Relaxed structures from a DFT study of the etch step Br2(g) → Br (on 1 Mg) + Br (on 1 O) (Br2 breaking its Br-Br bond) on bare MgO(100)

They can include metastable forms, forms that only their symmetry keeps from distorting, and reference structures, such as a clean host or a free molecule. Many lattices were held, and may come from another functional. Learned potentials proposed many of the starting structures, and made any amorphous part.

A slab (2 Br, 48 Mg and 48 O atoms), relaxed in r2SCAN+rVV10 with the first 32 atoms held:
98
Lattice="11.8655 0 0 0 11.8655 0 0 0 22.5" pbc="T T F"
O 1.464 1.476 6
O 4.431 1.476 6
O 7.397 1.476 6
O 10.364 1.476 6
Mg 2.948 2.96 6.04
Mg 5.915 2.96 6.04
Mg 8.881 2.96 6.04
Mg 11.847 2.96 6.04
O 1.464 4.442 6
O 4.431 4.442 6
O 7.397 4.442 6
O 10.364 4.442 6
Mg 2.948 5.926 6.04
Mg 5.915 5.926 6.04
Mg 8.881 5.926 6.04
Mg 11.847 5.926 6.04
O 1.464 7.408 6
O 4.431 7.408 6
O 7.397 7.408 6
O 10.364 7.408 6
Mg 2.948 8.892 6.04
Mg 5.915 8.892 6.04
Mg 8.881 8.892 6.04
Mg 11.847 8.892 6.04
O 1.464 10.375 6
O 4.431 10.375 6
O 7.397 10.375 6
O 10.364 10.375 6
Mg 2.948 11.859 6.04
Mg 5.915 11.859 6.04
Mg 8.881 11.859 6.04
Mg 11.847 11.859 6.04
O 11.853 -0.001 8.121
Mg 1.465 1.477 8.086
Mg 4.432 1.475 8.119
Mg 7.397 1.477 8.115
Mg 10.362 1.476 8.119
O 2.943 2.954 8.121
O 5.913 2.96 8.113
O 8.882 2.96 8.114
O 11.852 2.954 8.122
Mg 1.464 4.443 8.119
Mg 4.434 4.447 8.113
Mg 7.397 4.443 8.116
Mg 10.36 4.447 8.113
O 2.948 5.924 8.114
O 5.915 5.926 8.113
O 8.88 5.926 8.113
O 11.847 5.924 8.114
Mg 1.465 7.41 8.115
Mg 4.432 7.408 8.116
Mg 7.397 7.41 8.114
Mg 10.363 7.408 8.116
O 2.949 8.893 8.114
O 5.914 8.891 8.113
O 8.881 8.892 8.113
O 11.846 8.893 8.114
Mg 1.465 10.374 8.119
Mg 4.434 10.373 8.113
Mg 7.397 10.374 8.116
Mg 10.361 10.373 8.114
O 2.942 11.864 8.121
O 5.914 11.858 8.114
O 8.882 11.858 8.114
O 1.462 1.48 10.236
O 4.427 1.477 10.221
O 7.397 1.476 10.226
O 10.369 1.477 10.224
Mg 2.979 2.992 10.201
Mg 5.92 2.959 10.192
Mg 8.874 2.96 10.192
Mg 11.816 2.992 10.2
O 1.464 4.439 10.224
O 4.436 4.448 10.225
O 7.397 4.442 10.226
O 10.358 4.448 10.225
Mg 2.949 5.932 10.192
Mg 5.915 5.927 10.191
Mg 8.88 5.928 10.191
Mg 11.846 5.932 10.192
O 1.464 7.409 10.226
O 4.431 7.409 10.226
O 7.397 7.408 10.226
O 10.364 7.41 10.226
Mg 2.947 8.888 10.192
Mg 5.917 8.891 10.191
Mg 8.878 8.891 10.191
Mg 11.848 8.888 10.192
O 1.464 10.381 10.221
O 4.436 10.37 10.224
O 7.398 10.376 10.226
O 10.359 10.371 10.225
Mg 2.979 11.829 10.202
Mg 11.816 11.83 10.201
Mg 5.918 11.858 10.192
Mg 8.877 11.859 10.192
Br 1.511 1.422 12.555
Br 1.582 1.332 14.971

A slab (2 Br, 48 Mg and 48 O atoms), relaxed in r2SCAN+rVV10 with the first 32 atoms held:
98
Lattice="11.8655 0 0 0 11.8655 0 0 0 22.5" pbc="T T F"
O 1.464 1.476 6
O 4.431 1.476 6
O 7.397 1.476 6
O 10.364 1.476 6
Mg 2.948 2.96 6.04
Mg 5.915 2.96 6.04
Mg 8.881 2.96 6.04
Mg 11.847 2.96 6.04
O 1.464 4.442 6
O 4.431 4.442 6
O 7.397 4.442 6
O 10.364 4.442 6
Mg 2.948 5.926 6.04
Mg 5.915 5.926 6.04
Mg 8.881 5.926 6.04
Mg 11.847 5.926 6.04
O 1.464 7.408 6
O 4.431 7.408 6
O 7.397 7.408 6
O 10.364 7.408 6
Mg 2.948 8.892 6.04
Mg 5.915 8.892 6.04
Mg 8.881 8.892 6.04
Mg 11.847 8.892 6.04
O 1.464 10.375 6
O 4.431 10.375 6
O 7.397 10.375 6
O 10.364 10.375 6
Mg 2.948 11.859 6.04
Mg 5.915 11.859 6.04
Mg 8.881 11.859 6.04
Mg 11.847 11.859 6.04
O 2.942 0 8.121
O 11.853 -0.001 8.122
Mg 1.463 1.476 8.086
Mg 4.432 1.475 8.119
Mg 7.398 1.477 8.114
Mg 10.363 1.475 8.12
O 2.943 2.954 8.121
O 5.912 2.959 8.113
O 8.882 2.96 8.114
O 11.853 2.954 8.122
Mg 1.464 4.443 8.119
Mg 4.435 4.447 8.113
Mg 7.398 4.442 8.116
Mg 10.361 4.447 8.114
O 2.948 5.924 8.114
O 5.915 5.926 8.113
O 8.88 5.926 8.113
O 11.847 5.924 8.114
Mg 1.465 7.411 8.114
Mg 4.432 7.409 8.115
Mg 7.398 7.41 8.114
Mg 10.363 7.409 8.116
O 2.949 8.893 8.112
O 5.915 8.891 8.112
O 8.88 8.891 8.113
O 11.846 8.893 8.113
Mg 1.464 10.374 8.119
Mg 4.435 10.373 8.113
Mg 7.398 10.374 8.115
Mg 10.361 10.374 8.114
O 5.913 11.858 8.113
O 8.881 11.858 8.113
O 1.473 1.488 10.243
O 4.427 1.478 10.226
O 7.397 1.475 10.225
O 10.368 1.478 10.221
Mg 2.98 2.993 10.196
Mg 5.922 2.959 10.192
Mg 8.875 2.959 10.192
Mg 11.816 2.992 10.202
O 1.465 4.44 10.227
O 4.437 4.448 10.224
O 7.397 4.443 10.226
O 10.358 4.448 10.226
Mg 2.949 5.933 10.192
Mg 5.916 5.928 10.191
Mg 8.88 5.928 10.191
Mg 11.846 5.933 10.192
O 1.465 7.409 10.225
O 4.431 7.41 10.226
O 7.397 7.409 10.226
O 10.364 7.409 10.226
Mg 2.947 8.888 10.191
Mg 5.917 8.891 10.191
Mg 8.878 8.891 10.191
Mg 11.849 8.889 10.191
O 1.466 10.38 10.216
O 4.437 10.37 10.221
O 7.397 10.376 10.226
O 10.358 10.37 10.224
Mg 2.979 11.829 10.2
Mg 11.815 11.827 10.21
Mg 5.919 11.858 10.192
Mg 8.876 11.858 10.192
Br 1.308 1.28 12.552
Br 1.062 0.987 14.941

A slab (2 Br, 48 Mg and 48 O atoms), relaxed in r2SCAN+rVV10 with the first 32 atoms held:
98
Lattice="11.8655 0 0 0 11.8655 0 0 0 22.5" pbc="T T F"
O 1.464 1.476 6
O 4.431 1.476 6
O 7.397 1.476 6
O 10.364 1.476 6
Mg 2.948 2.96 6.04
Mg 5.915 2.96 6.04
Mg 8.881 2.96 6.04
Mg 11.847 2.96 6.04
O 1.464 4.442 6
O 4.431 4.442 6
O 7.397 4.442 6
O 10.364 4.442 6
Mg 2.948 5.926 6.04
Mg 5.915 5.926 6.04
Mg 8.881 5.926 6.04
Mg 11.847 5.926 6.04
O 1.464 7.408 6
O 4.431 7.408 6
O 7.397 7.408 6
O 10.364 7.408 6
Mg 2.948 8.892 6.04
Mg 5.915 8.892 6.04
Mg 8.881 8.892 6.04
Mg 11.847 8.892 6.04
O 1.464 10.375 6
O 4.431 10.375 6
O 7.397 10.375 6
O 10.364 10.375 6
Mg 2.948 11.859 6.04
Mg 5.915 11.859 6.04
Mg 8.881 11.859 6.04
Mg 11.847 11.859 6.04
Mg 1.456 1.474 8.002
O 0.016 0.017 8.144
O 2.922 0.021 8.148
Mg 4.446 1.473 8.13
Mg 7.418 1.457 8.13
Mg 10.342 1.458 8.139
O 0.016 2.945 8.135
O 2.923 2.934 8.15
O 5.9 2.963 8.113
O 8.889 2.965 8.114
Mg 1.463 4.448 8.124
Mg 7.402 4.438 8.12
Mg 4.45 4.456 8.109
Mg 10.346 4.452 8.111
O 2.947 5.918 8.117
O 5.914 5.925 8.11
O 8.879 5.925 8.108
O 11.851 5.918 8.116
Mg 1.461 7.413 8.111
Mg 4.438 7.41 8.116
Mg 7.4 7.415 8.113
Mg 10.355 7.414 8.117
O 2.946 8.899 8.118
O 5.908 8.885 8.106
O 8.876 8.88 8.105
O 11.855 8.891 8.109
Mg 1.456 10.372 8.132
Mg 4.454 10.362 8.112
Mg 7.416 10.386 8.132
Mg 10.329 10.373 8.121
O 5.898 11.858 8.115
O 8.887 11.858 8.103
O 4.4 1.478 10.242
O 7.378 1.491 10.191
O 10.429 1.507 10.184
Mg 8.867 2.935 10.222
Mg 3.042 3.048 10.203
Mg 5.946 2.958 10.198
Mg 11.751 3.051 10.192
O 1.468 4.416 10.24
O 7.399 4.444 10.224
O 4.449 4.463 10.226
O 10.349 4.468 10.221
Mg 2.955 5.947 10.193
Mg 5.928 5.933 10.194
Mg 8.873 5.932 10.194
Mg 11.834 5.947 10.194
O 1.465 7.408 10.226
O 4.428 7.407 10.225
O 7.396 7.402 10.222
O 10.363 7.399 10.221
Mg 2.951 8.877 10.195
Mg 5.93 8.889 10.196
Mg 8.87 8.902 10.214
Mg 11.829 8.877 10.194
O 10.362 10.321 10.169
O 1.467 10.409 10.241
O 4.442 10.355 10.224
O 7.376 10.354 10.194
Mg 3.04 11.771 10.202
Mg 5.958 11.85 10.213
Mg 11.714 11.763 10.228
O 1.494 1.487 10.511
Mg 8.857 11.845 10.473
Br 1.374 1.461 12.374
Br 9.112 0.042 13
